Relaxed structures from a DFT study of the gas-phase insertion SnCl4 + SiCl2 → Sn(SiCl3)Cl3

They can include metastable forms and fragments. Learned potentials proposed many of the starting structures.

A free molecule (6 Cl, 1 Si and 1 Sn atoms, singlet), relaxed in ωB97X-D3(BJ):
8
pbc="F F F"
Sn -0.054 0.359 1.127
Cl 1.95 0.067 2.208
Cl -0.6 2.583 1.287
Cl -1.632 -0.812 2.313
Cl -1.756 -0.144 -2.119
Si 0.062 -0.404 -1.276
Cl 0.579 -2.357 -1.305
Cl 1.45 0.708 -2.235
